Relaxed surfaces of Mo13TaAs (P4/nmm)

Miller indices refer to the conventional cell with roughly a = 3.2 Å, c = 47.2 Å. A slab's termination, or an adsorbate's site, needn't be the most stable one. Unless it was free, the lattice is the bulk crystal's, which may come from another functional.

A (113) slab (10 As, 130 Mo and 10 Ta atoms), relaxed in r2SCAN with the first 94 atoms held:
150
Lattice="4.498 0 0 2.249 47.5484 0 0 0 30.182" pbc="T T F"
Mo 4.498 5.537 11.638
Mo 4.498 37.259 11.641
Mo 2.249 7.098 11.862
As 4.498 23.23 11.902
Mo 2.249 38.82 11.865
Mo 4.498 8.638 12.083
Ta 2.249 24.473 12.081
Mo 4.498 40.362 12.086
Mo 2.249 10.2 12.307
Mo 4.498 26.132 12.318
Mo 2.249 41.921 12.31
Mo 4.498 11.735 12.527
Mo 2.249 27.63 12.533
Mo 4.498 43.463 12.531
Mo 2.249 13.306 12.752
Mo 4.498 29.197 12.758
Mo 2.249 45.022 12.754
Mo 4.498 14.841 12.972
Mo 2.249 30.732 12.978
Mo 4.498 46.565 12.975
Mo 4.498 0.575 13.199
Mo 2.249 16.408 13.196
Mo 4.498 32.303 13.203
Mo 2.249 2.117 13.42
Mo 4.498 17.906 13.411
Mo 2.249 33.838 13.423
Mo 4.498 3.676 13.643
Ta 2.249 19.565 13.649
Mo 4.498 35.4 13.647
As 4.498 20.808 13.827
Mo 2.249 5.218 13.864
Mo 2.249 36.94 13.868
Mo 4.498 6.779 14.088
As 2.249 22.911 14.129
Mo 4.498 38.501 14.091
Mo 2.249 8.319 14.309
Ta 4.498 24.154 14.307
Mo 2.249 40.043 14.313
Mo 4.498 9.881 14.533
Mo 2.249 25.813 14.545
Mo 4.498 41.602 14.536
Mo 2.249 11.416 14.753
Mo 4.498 27.311 14.759
Mo 2.249 43.144 14.757
Mo 4.498 12.987 14.978
Mo 2.249 28.878 14.984
Mo 4.498 44.703 14.98
Mo 2.249 14.521 15.198
Mo 4.498 30.413 15.204
Mo 2.249 46.246 15.202
Mo 2.249 0.256 15.425
Mo 4.498 16.089 15.423
Mo 2.249 31.984 15.429
Mo 4.498 1.798 15.646
Mo 2.249 17.587 15.637
Mo 4.498 33.519 15.649
Mo 2.249 3.357 15.87
Ta 4.498 19.246 15.875
Mo 2.249 35.081 15.873
Mo 4.498 4.898 16.091
As 2.249 20.489 16.053
Mo 4.498 36.621 16.094
Mo 2.249 6.46 16.314
Mo 2.249 38.182 16.318
As 4.498 22.592 16.355
Mo 4.498 8 16.535
Ta 2.249 23.835 16.533
Mo 4.498 39.724 16.539
Mo 2.249 9.562 16.759
Mo 4.498 25.494 16.771
Mo 2.249 41.283 16.762
Mo 4.498 11.097 16.979
Mo 2.249 26.992 16.986
Mo 4.498 42.825 16.983
Mo 2.249 12.668 17.204
Mo 4.498 28.559 17.21
Mo 2.249 44.384 17.207
Mo 4.498 14.202 17.424
Mo 2.249 30.094 17.43
Mo 4.498 45.926 17.428
Mo 2.249 15.77 17.649
Mo 4.498 31.665 17.655
Mo 2.249 47.485 17.651
Mo 2.249 1.479 17.872
Mo 4.498 17.268 17.864
Mo 2.249 33.2 17.875
Mo 4.498 3.037 18.096
Ta 2.249 18.927 18.101
Mo 4.498 34.762 18.099
Mo 2.249 4.579 18.317
As 4.498 20.169 18.28
Mo 2.249 36.302 18.32
Mo 4.498 6.141 18.541
Mo 4.498 37.863 18.544
As 4.497 25.017 6.323
Ta 2.248 25.531 7.41
Mo 4.497 27.002 7.941
Mo 2.248 28.386 8.244
Mo 4.497 29.959 8.484
Mo 2.249 31.449 8.701
Mo 4.497 33 8.903
Mo 2.248 34.501 9.124
As 2.249 23.754 9.3
Mo 4.498 36.051 9.332
Mo 2.249 37.576 9.557
Ta 4.498 24.933 9.736
Mo 4.498 39.129 9.78
Mo 2.249 26.494 10.031
Mo 2.249 40.667 10.001
Mo 4.498 42.22 10.224
Mo 4.498 28.033 10.362
Mo 2.248 43.767 10.449
Mo 2.249 29.56 10.578
Mo 4.498 45.32 10.672
Mo 4.498 31.103 10.788
Mo 2.249 46.87 10.894
Mo 2.249 32.646 11.001
Mo 2.249 0.878 11.121
Mo 4.498 34.183 11.219
Mo 4.499 2.434 11.332
Mo 2.249 35.732 11.436
Mo 2.249 3.991 11.546
Mo 2.249 39.408 18.636
Mo 2.249 7.668 18.746
Mo 4.497 40.966 18.85
Mo 4.498 9.217 18.963
Mo 2.249 42.521 19.061
Mo 2.249 10.754 19.181
Mo 4.498 44.079 19.288
Mo 4.498 12.297 19.394
Mo 2.249 45.628 19.51
Mo 2.249 13.839 19.604
Mo 4.499 47.181 19.733
Mo 4.498 15.367 19.82
Mo 4.498 1.18 19.958
Mo 2.249 2.733 20.181
Mo 2.249 16.906 20.151
Mo 4.498 4.271 20.402
Ta 4.498 18.466 20.446
Mo 2.249 5.824 20.625
Mo 4.498 7.349 20.85
As 2.249 19.646 20.883
Mo 2.25 8.898 21.058
Mo 4.499 10.4 21.279
Mo 2.249 11.95 21.482
Mo 4.499 13.441 21.698
Mo 2.25 15.014 21.938
Mo 4.498 16.398 22.241
Ta 2.25 17.869 22.772
As 4.499 18.383 23.859

A (114) slab (10 As, 130 Mo and 10 Ta atoms), relaxed in r2SCAN:
150
Lattice="4.498 0 0 0 47.9193 0 0 0 25.9493" pbc="T T F"
As 2.249 25.087 6.605
Ta 0 25.634 7.66
Mo 0 10.869 7.796
Mo 0 36.585 7.941
Mo 0 47.691 7.868
Mo 2.249 12.284 8.04
Mo 2.249 1.201 8.119
Mo 2.249 27.119 8.183
Mo 2.249 38.017 8.2
Mo 0 13.852 8.309
Mo 0 2.79 8.384
As 2.249 20.788 8.481
Mo 0 39.605 8.463
Mo 2.249 15.282 8.56
Mo 0 28.502 8.553
Mo 2.249 4.254 8.667
Mo 2.249 41.068 8.744
Mo 0 16.853 8.872
Mo 2.249 30.056 8.879
Mo 0 5.824 8.978
Mo 2.249 18.245 9.029
Mo 0 42.645 9.058
Mo 2.249 7.318 9.248
Ta 0 19.843 9.153
Mo 0 31.557 9.158
Mo 2.249 44.133 9.324
As 0 23.738 9.443
Mo 2.249 33.083 9.409
Mo 0 8.878 9.489
Mo 0 34.594 9.645
Mo 0 45.698 9.563
Mo 2.249 10.348 9.722
Mo 2.249 47.158 9.791
Ta 2.249 24.934 9.872
Mo 2.249 36.064 9.869
Mo 0 0.806 10.127
Mo 0 11.908 10.053
Mo 0 37.614 10.207
Mo 0 26.501 10.257
Mo 2.249 2.314 10.44
Mo 2.249 13.433 10.369
Mo 2.249 39.131 10.52
Mo 2.249 28.023 10.645
Mo 0 3.865 10.738
Mo 0 14.989 10.682
Mo 0 40.677 10.814
Mo 0 29.538 10.937
Mo 2.249 5.372 11.027
Mo 2.249 16.519 10.98
Mo 2.249 42.188 11.105
Mo 0 18.065 11.199
Mo 2.249 31.073 11.21
Mo 0 6.897 11.342
Ta 2.249 19.698 11.425
Mo 0 43.71 11.422
As 0 20.931 11.513
Mo 0 32.594 11.509
Mo 2.249 8.398 11.628
Mo 2.249 45.217 11.71
Mo 2.249 34.112 11.795
Mo 0 9.947 11.933
As 2.249 23.22 11.943
Mo 0 46.755 12.012
Mo 0 35.649 12.094
Mo 2.249 11.468 12.234
Ta 0 24.388 12.189
Mo 2.249 0.361 12.318
Mo 2.249 37.174 12.4
Mo 2.249 26.016 12.501
Mo 0 13.034 12.572
Mo 0 1.897 12.651
Mo 0 38.712 12.729
Mo 0 27.525 12.788
Mo 2.249 3.441 12.938
Mo 2.249 14.582 12.865
Mo 2.249 40.256 13.012
Mo 2.249 29.115 13.084
Mo 0 4.985 13.22
Mo 0 16.172 13.162
Mo 0 41.8 13.298
Mo 2.249 17.682 13.449
Mo 0 30.664 13.377
Mo 2.249 6.523 13.549
Mo 2.249 43.336 13.631
Mo 2.249 32.229 13.715
Ta 0 19.309 13.76
Mo 0 8.048 13.855
Mo 0 44.862 13.937
As 2.249 20.477 14.006
Mo 0 33.751 14.016
Mo 2.249 9.585 14.154
Mo 2.249 46.399 14.24
Mo 2.249 35.299 14.321
Mo 0 11.103 14.44
As 0 22.766 14.437
Ta 2.249 23.999 14.524
Mo 0 47.907 14.528
Mo 0 36.8 14.607
Mo 2.249 12.624 14.74
Mo 2.249 1.509 14.844
Mo 0 25.632 14.751
Mo 2.249 38.325 14.923
Mo 0 14.16 15.012
Mo 2.249 27.178 14.969
Mo 0 3.02 15.135
Mo 0 39.832 15.211
Mo 2.249 15.674 15.304
Mo 0 28.708 15.268
Mo 2.249 4.566 15.429
Mo 2.249 41.383 15.509
Mo 2.249 30.264 15.58
Mo 0 6.083 15.742
Mo 0 17.197 15.692
Mo 0 42.891 15.822
Mo 0 31.789 15.897
Mo 2.249 7.633 16.08
Ta 2.249 18.763 16.077
Mo 2.249 33.349 16.227
Mo 2.249 44.458 16.158
Mo 0 9.103 16.305
Mo 0 45.918 16.387
Mo 2.249 10.614 16.541
As 0 19.959 16.506
Mo 0 34.819 16.46
Mo 2.249 47.483 16.625
Mo 2.249 36.379 16.701
Mo 0 12.14 16.791
Ta 0 23.855 16.796
Mo 0 1.053 16.891
Mo 2.249 25.452 16.921
Mo 0 37.873 16.971
Mo 2.249 13.641 17.071
Mo 0 26.844 17.078
Mo 2.249 2.63 17.205
Mo 2.249 39.444 17.282
Mo 0 15.196 17.396
Mo 2.249 28.415 17.389
Mo 0 4.092 17.486
As 2.249 22.91 17.468
Mo 0 29.845 17.641
Mo 0 40.907 17.565
Mo 2.249 5.681 17.75
Mo 2.249 16.578 17.767
Mo 2.249 42.496 17.83
Mo 2.249 31.413 17.909
Mo 0 7.112 18.009
Mo 0 43.926 18.081
Mo 0 32.829 18.154
Ta 0 18.063 18.289
As 2.249 18.61 19.345
